Relaxed surfaces of Pt4BiP6 (C2/c)

Miller indices refer to the conventional cell with roughly a = 8.2 Å, b = 8.1 Å, c = 11.5 Å, beta = 90.7°. A slab's termination, or an adsorbate's site, needn't be the most stable one. Unless it was free, the lattice is the bulk crystal's, which may come from another functional.

A (001) slab (2 Bi, 12 P and 8 Pt atoms), relaxed in RPBE with the first 15 atoms held:
22
Lattice="5.8064 0 0 0.1264 5.805 0 0 0 24.3878" pbc="T T F"
P 0.482 0.756 5.983
Bi 2.564 3.155 6.581
Pt 2.694 0.209 6.726
Pt 5.487 2.866 6.732
P 5.104 5.215 7.175
P 2.151 0.563 8.906
P 5.093 2.173 8.91
Pt 2.863 2.801 9.512
Pt 5.83 5.704 9.512
P 0.633 3.43 10.114
P 3.575 5.04 10.118
P 0.634 0.399 11.769
Bi 3.309 2.294 12.407
Pt 0.323 2.722 12.407
Pt 2.947 5.289 12.406
P 5.258 4.883 12.992
P 2.173 5.067 14.741
P 0.493 2.174 14.77
Pt 5.701 5.705 15.127
Pt 2.767 2.853 15.236
P 3.43 0.685 15.649
P 4.947 3.565 15.851

A (001) slab with C added as an adsorbate (2 Bi, 1 C, 12 P and 8 Pt atoms), relaxed in RPBE with the first 15 atoms held:
23
Lattice="5.8064 0 0 0.1264 5.805 0 0 0 24.3878" pbc="T T F"
P 4.969 3.59 6.025
P 3.446 0.715 6.204
Pt 2.786 2.882 6.646
Pt 5.722 5.739 6.728
P 0.513 2.203 7.111
P 2.199 5.1 7.138
P 5.262 4.927 8.844
Bi 3.309 2.294 9.481
Pt 0.323 2.722 9.481
Pt 2.947 5.289 9.481
P 0.634 0.399 10.118
P 0.633 3.43 11.773
P 3.575 5.04 11.769
Pt 2.863 2.801 12.376
Pt 5.83 5.704 12.376
P 5.047 2.152 12.875
P 2.165 0.581 13.033
P 5.182 5.029 14.597
Pt 3.056 0.445 15.245
Pt 5.427 2.674 15.158
Bi 2.46 3.457 15.174
C 5.408 0.548 15.704
P 1.005 1.162 16.544

A (001) slab with C added as an adsorbate (2 Bi, 1 C, 12 P and 8 Pt atoms), relaxed in RPBE with the first 15 atoms held:
23
Lattice="5.8064 0 0 0.1264 5.805 0 0 0 24.3878" pbc="T T F"
P 0.482 0.756 5.983
Bi 2.564 3.155 6.581
Pt 2.694 0.209 6.726
Pt 5.487 2.866 6.732
P 5.104 5.215 7.175
P 2.151 0.563 8.906
P 5.093 2.173 8.91
Pt 2.863 2.801 9.512
Pt 5.83 5.704 9.512
P 0.633 3.43 10.114
P 3.575 5.04 10.118
P 0.634 0.399 11.769
Bi 3.309 2.294 12.407
Pt 0.323 2.722 12.407
Pt 2.947 5.289 12.406
P 5.269 4.9 13.008
P 0.546 2.183 14.738
P 2.271 5.138 14.794
Pt 5.7 5.764 15.223
Pt 2.836 2.786 15.282
C 3.25 0.579 15.535
P 5.034 3.49 15.928
P 4.175 1.18 16.857

A (001) slab (2 Bi, 12 P and 8 Pt atoms), relaxed in RPBE with the first 15 atoms held:
22
Lattice="5.8064 0 0 0.1264 5.805 0 0 0 24.3878" pbc="T T F"
P 4.969 3.59 6.025
P 3.446 0.715 6.204
Pt 2.786 2.882 6.646
Pt 5.722 5.739 6.728
P 0.513 2.203 7.111
P 2.199 5.1 7.138
P 5.262 4.927 8.844
Bi 3.309 2.294 9.481
Pt 0.323 2.722 9.481
Pt 2.947 5.289 9.481
P 0.634 0.399 10.118
P 0.633 3.43 11.773
P 3.575 5.04 11.769
Pt 2.863 2.801 12.376
Pt 5.83 5.704 12.376
P 2.142 0.593 12.919
P 5.069 2.17 12.923
P 5.063 5.231 14.697
Pt 2.652 0.243 15.122
Pt 5.426 2.877 15.121
Bi 2.527 3.182 15.28
P 0.44 0.778 15.882

A (001) slab with CH3 added as an adsorbate (2 Bi, 1 C, 3 H, 12 P and 8 Pt atoms), relaxed in RPBE with the first 15 atoms held:
26
Lattice="5.8064 0 0 0.1264 5.805 0 0 0 24.3878" pbc="T T F"
P 0.482 0.756 5.983
Bi 2.564 3.155 6.581
Pt 2.694 0.209 6.726
Pt 5.487 2.866 6.732
P 5.104 5.215 7.175
P 2.151 0.563 8.906
P 5.093 2.173 8.91
Pt 2.863 2.801 9.512
Pt 5.83 5.704 9.512
P 0.633 3.43 10.114
P 3.575 5.04 10.118
P 0.634 0.399 11.769
Bi 3.309 2.294 12.407
Pt 0.323 2.722 12.407
Pt 2.947 5.289 12.406
P 5.253 4.889 12.998
P 2.172 5.082 14.697
P 0.502 2.176 14.781
Pt 2.768 2.86 15.245
Pt 5.707 5.713 15.154
P 3.391 0.67 15.792
P 4.951 3.57 15.844
C 3.079 0.406 17.609
H 2.049 0.692 17.856
H 3.38 5.161 17.876
H 3.773 1.046 18.171

A (001) slab with CH3 added as an adsorbate (2 Bi, 1 C, 3 H, 12 P and 8 Pt atoms), relaxed in RPBE with the first 15 atoms held:
26
Lattice="5.8064 0 0 0.1264 5.805 0 0 0 24.3878" pbc="T T F"
P 4.969 3.59 6.025
P 3.446 0.715 6.204
Pt 2.786 2.882 6.646
Pt 5.722 5.739 6.728
P 0.513 2.203 7.111
P 2.199 5.1 7.138
P 5.262 4.927 8.844
Bi 3.309 2.294 9.481
Pt 0.323 2.722 9.481
Pt 2.947 5.289 9.481
P 0.634 0.399 10.118
P 0.633 3.43 11.773
P 3.575 5.04 11.769
Pt 2.863 2.801 12.376
Pt 5.83 5.704 12.376
P 2.143 0.591 12.908
P 5.067 2.168 12.908
P 5.054 5.168 14.654
Pt 2.678 0.144 15.131
Pt 5.525 2.881 15.12
Bi 2.616 3.111 15.375
P 0.458 0.728 15.782
C 0.15 0.417 17.597
H 4.9 0.596 17.836
H 0.544 5.189 17.857
H 0.772 1.106 18.184
